Relaxed structures from a DFT study of Mo(PF3) adsorbed on Si-terminated hexagonal MoSi2(10-11)

They can include metastable forms and reference structures, such as a clean host or a free molecule. Learned potentials proposed many of the starting structures, and made any amorphous part.

A slab (F3Mo19PSi42), relaxed in rev-vdW-DF2 with the first 27 atoms held:
65
Lattice="10.3614 0 0 -1.1248 10.3002 0 0 0 25" pbc="T T F"
Si 4.466 0.665 6
Si 9.451 2.389 6.018
Si 7.545 4.098 6
Si 2.169 5.822 6.018
Si 0.262 7.532 6
Si 5.248 9.255 6.018
Si 1.502 1.751 6.596
Si 4.58 5.184 6.596
Si 7.659 8.617 6.596
Si 7.383 1.099 7.139
Mo 5.476 2.832 7.148
Si 0.1 4.532 7.139
Mo 8.555 6.265 7.148
Si 3.179 7.965 7.139
Mo 1.273 9.699 7.148
Mo 9.818 0.487 7.717
Mo 2.536 3.92 7.717
Mo 5.614 7.354 7.717
Si 3.408 1.566 8.296
Mo 8.417 3.292 8.287
Si 6.487 4.999 8.296
Mo 1.134 6.726 8.287
Si -0.796 8.433 8.296
Mo 4.213 10.159 8.287
Si 0.491 2.657 8.839
Si 3.57 6.09 8.839
Si 6.649 9.524 8.839
Si 1.398 0.37 9.367
Si 6.364 2.107 9.434
Si 4.464 3.809 9.372
Si 9.422 5.535 9.429
Si 7.546 7.243 9.377
Si 2.168 8.966 9.411
Si 8.769 1.492 10.102
Si 1.464 4.909 10.093
Si 4.579 8.337 10.073
Mo 2.326 2.556 10.499
Mo 5.434 5.987 10.463
Mo 8.503 9.431 10.486
Si 4.297 0.831 10.566
Si 7.351 4.254 10.613
Si 0.071 7.702 10.592
Mo 6.726 0.16 11.18
Mo 2.502 7.05 11.163
Mo 9.759 3.609 11.258
Mo 5.238 3.074 11.609
Mo 8.332 6.509 11.633
Mo 1.102 9.866 11.584
Si 3.346 4.701 11.833
Si 6.482 8.159 11.84
Si 0.429 1.202 11.862
Si 0.38 5.87 12.248
Si 3.495 9.261 12.22
Si 7.534 2.376 12.36
Si 3.309 1.647 12.782
Si 6.292 5.179 12.821
Si 4.534 6.837 12.803
Si 9.381 8.654 12.827
Si 8.767 0.159 12.888
Si 1.517 3.371 12.912
Mo 9.596 2.446 13.622
F 6.738 1.375 15.344
P 8.018 2.301 15.422
F 7.292 3.62 15.908
F 8.532 1.79 16.834

A slab (F3Mo19PSi42), relaxed in rev-vdW-DF2 with the first 27 atoms held:
65
Lattice="10.3614 0 0 -1.1248 10.3002 0 0 0 25" pbc="T T F"
Si 4.466 0.665 6
Si 9.451 2.389 6.018
Si 7.545 4.098 6
Si 2.169 5.822 6.018
Si 0.262 7.532 6
Si 5.248 9.255 6.018
Si 1.502 1.751 6.596
Si 4.58 5.184 6.596
Si 7.659 8.617 6.596
Si 7.383 1.099 7.139
Mo 5.476 2.832 7.148
Si 0.1 4.532 7.139
Mo 8.555 6.265 7.148
Si 3.179 7.965 7.139
Mo 1.273 9.699 7.148
Mo 9.818 0.487 7.717
Mo 2.536 3.92 7.717
Mo 5.614 7.354 7.717
Si 3.408 1.566 8.296
Mo 8.417 3.292 8.287
Si 6.487 4.999 8.296
Mo 1.134 6.726 8.287
Si -0.796 8.433 8.296
Mo 4.213 10.159 8.287
Si 0.491 2.657 8.839
Si 3.57 6.09 8.839
Si 6.649 9.524 8.839
Si 1.388 0.384 9.388
Si 6.395 2.073 9.41
Si 4.492 3.783 9.353
Si 9.411 5.534 9.424
Si 7.541 7.242 9.376
Si 2.16 8.974 9.398
Si 8.792 1.475 10.083
Si 1.42 4.907 10.059
Si 4.564 8.339 10.072
Mo 5.415 5.964 10.489
Mo 8.498 9.418 10.48
Si 4.291 0.799 10.569
Mo 2.403 2.578 10.55
Si 7.368 4.243 10.6
Si 0.031 7.675 10.57
Mo 2.457 7.121 11.126
Mo 6.717 0.163 11.187
Mo 9.808 3.614 11.189
Si 3.379 4.847 11.524
Mo 5.289 3.005 11.632
Mo 8.313 6.47 11.628
Mo 1.048 9.872 11.615
Si 6.463 8.117 11.845
Si 0.283 1.238 11.868
Si 7.675 2.383 12.242
Si 3.486 9.249 12.242
Si 0.344 5.888 12.283
Si 9.347 8.578 12.821
Si 8.781 0.015 12.855
Si 3.072 1.395 12.948
Si 6.247 5.147 12.875
Si 4.433 6.788 12.863
Si 1.282 3.567 12.954
Mo 3.626 3.588 13.56
P 4.163 3.542 15.919
F 5.609 3.067 16.328
F 4.094 4.859 16.785
F 3.326 2.608 16.872

A slab (F3Mo19PSi42), relaxed in rev-vdW-DF2 with the first 27 atoms held:
65
Lattice="10.3614 0 0 -1.1248 10.3002 0 0 0 25" pbc="T T F"
Si 4.466 0.665 6
Si 9.451 2.389 6.018
Si 7.545 4.098 6
Si 2.169 5.822 6.018
Si 0.262 7.532 6
Si 5.248 9.255 6.018
Si 1.502 1.751 6.596
Si 4.58 5.184 6.596
Si 7.659 8.617 6.596
Si 7.383 1.099 7.139
Mo 5.476 2.832 7.148
Si 0.1 4.532 7.139
Mo 8.555 6.265 7.148
Si 3.179 7.965 7.139
Mo 1.273 9.699 7.148
Mo 9.818 0.487 7.717
Mo 2.536 3.92 7.717
Mo 5.614 7.354 7.717
Si 3.408 1.566 8.296
Mo 8.417 3.292 8.287
Si 6.487 4.999 8.296
Mo 1.134 6.726 8.287
Si -0.796 8.433 8.296
Mo 4.213 10.159 8.287
Si 0.491 2.657 8.839
Si 3.57 6.09 8.839
Si 6.649 9.524 8.839
Si 1.383 0.376 9.376
Si 6.364 2.108 9.398
Si 4.467 3.817 9.388
Si 9.474 5.507 9.41
Si 7.571 7.216 9.353
Si 2.129 8.968 9.423
Si 8.768 1.472 10.072
Si 1.509 4.909 10.083
Si 4.499 8.34 10.059
Mo 2.34 2.551 10.48
Mo 8.494 9.398 10.489
Si 4.235 0.809 10.569
Si 7.37 4.232 10.569
Mo 5.482 6.011 10.55
Si 0.085 7.677 10.6
Mo 6.66 0.254 11.126
Mo 9.796 3.596 11.188
Mo 2.525 7.047 11.189
Si 6.458 8.28 11.523
Mo 5.252 3.006 11.615
Mo 8.368 6.439 11.632
Mo 1.031 9.904 11.628
Si 0.305 1.25 11.845
Si 3.361 4.671 11.868
Si 7.69 2.382 12.242
Si 0.393 5.816 12.242
Si 3.423 9.322 12.283
Si 3.19 1.711 12.821
Si 1.499 3.448 12.855
Si 6.15 4.829 12.948
Si 9.326 8.581 12.874
Si 7.512 10.22 12.863
Si 4.359 7.001 12.954
Mo 6.701 7.023 13.56
P 7.201 6.994 15.927
F 8.643 6.53 16.366
F 7.109 8.317 16.782
F 6.351 6.063 16.872

A slab (F3Mo19PSi42), relaxed in rev-vdW-DF2 with the first 27 atoms held:
65
Lattice="10.3614 0 0 -1.1248 10.3002 0 0 0 25" pbc="T T F"
Si 4.466 0.665 6
Si 9.451 2.389 6.018
Si 7.545 4.098 6
Si 2.169 5.822 6.018
Si 0.262 7.532 6
Si 5.248 9.255 6.018
Si 1.502 1.751 6.596
Si 4.58 5.184 6.596
Si 7.659 8.617 6.596
Si 7.383 1.099 7.139
Mo 5.476 2.832 7.148
Si 0.1 4.532 7.139
Mo 8.555 6.265 7.148
Si 3.179 7.965 7.139
Mo 1.273 9.699 7.148
Mo 9.818 0.487 7.717
Mo 2.536 3.92 7.717
Mo 5.614 7.354 7.717
Si 3.408 1.566 8.296
Mo 8.417 3.292 8.287
Si 6.487 4.999 8.296
Mo 1.134 6.726 8.287
Si -0.796 8.433 8.296
Mo 4.213 10.159 8.287
Si 0.491 2.657 8.839
Si 3.57 6.09 8.839
Si 6.649 9.524 8.839
Si 1.383 0.375 9.376
Si 6.364 2.108 9.398
Si 4.467 3.817 9.388
Si 9.474 5.506 9.41
Si 7.571 7.216 9.353
Si 2.129 8.968 9.424
Si 8.768 1.472 10.072
Si 1.509 4.909 10.083
Si 4.499 8.34 10.059
Mo 2.34 2.551 10.48
Mo 8.494 9.398 10.489
Si 4.235 0.808 10.57
Si 7.37 4.232 10.569
Mo 5.482 6.011 10.55
Si 0.086 7.677 10.6
Mo 6.66 0.254 11.125
Mo 9.796 3.596 11.188
Mo 2.525 7.047 11.189
Si 6.457 8.28 11.524
Mo 5.252 3.006 11.616
Mo 8.368 6.439 11.632
Mo 1.031 9.904 11.629
Si 0.305 1.25 11.845
Si 3.362 4.672 11.869
Si 7.69 2.382 12.242
Si 0.393 5.817 12.243
Si 3.424 9.322 12.283
Si 3.19 1.711 12.821
Si 1.499 3.448 12.855
Si 6.151 4.829 12.948
Si 9.325 8.581 12.875
Si 7.511 10.22 12.863
Si 4.362 7 12.954
Mo 6.708 7.022 13.559
P 7.274 6.982 15.912
F 8.724 6.499 16.3
F 7.227 8.302 16.774
F 6.446 6.056 16.881

A slab (F3Mo19PSi42), relaxed in rev-vdW-DF2 with the first 27 atoms held:
65
Lattice="10.3614 0 0 -1.1248 10.3002 0 0 0 25" pbc="T T F"
Si 4.466 0.665 6
Si 9.451 2.389 6.018
Si 7.545 4.098 6
Si 2.169 5.822 6.018
Si 0.262 7.532 6
Si 5.248 9.255 6.018
Si 1.502 1.751 6.596
Si 4.58 5.184 6.596
Si 7.659 8.617 6.596
Si 7.383 1.099 7.139
Mo 5.476 2.832 7.148
Si 0.1 4.532 7.139
Mo 8.555 6.265 7.148
Si 3.179 7.965 7.139
Mo 1.273 9.699 7.148
Mo 9.818 0.487 7.717
Mo 2.536 3.92 7.717
Mo 5.614 7.354 7.717
Si 3.408 1.566 8.296
Mo 8.417 3.292 8.287
Si 6.487 4.999 8.296
Mo 1.134 6.726 8.287
Si -0.796 8.433 8.296
Mo 4.213 10.159 8.287
Si 0.491 2.657 8.839
Si 3.57 6.09 8.839
Si 6.649 9.524 8.839
Si 1.379 0.377 9.35
Si 6.357 2.102 9.426
Si 4.47 3.804 9.378
Si 9.457 5.545 9.439
Si 7.548 7.236 9.388
Si 2.154 8.971 9.407
Si 8.748 1.471 10.068
Si 1.494 4.896 10.083
Si 4.562 8.354 10.091
Mo 2.344 2.546 10.483
Mo 5.434 5.989 10.489
Mo 8.503 9.426 10.479
Si 4.278 0.801 10.599
Si 7.356 4.282 10.569
Si 0.028 7.67 10.603
Mo 9.775 3.622 11.138
Mo 2.542 7.051 11.122
Mo 6.7 0.188 11.19
Mo 5.26 3.046 11.61
Mo 8.358 6.499 11.644
Mo 1.045 9.916 11.609
Si 0.291 1.294 11.831
Si 6.448 8.133 11.846
Si 3.373 4.683 11.871
Si 7.649 2.457 12.227
Si 3.474 9.242 12.355
Si 0.31 5.498 12.483
Si 8.722 0.135 12.838
Si 3.251 1.706 12.816
Si 6.298 5.175 12.836
Si 1.519 3.384 12.896
Si 4.508 6.849 12.862
Si 9.09 8.647 12.905
Mo 1.021 7.738 13.086
P 0.97 7.292 15.431
F 2.078 6.334 16.025
F -0.286 6.593 16.088
F 1.104 8.486 16.457
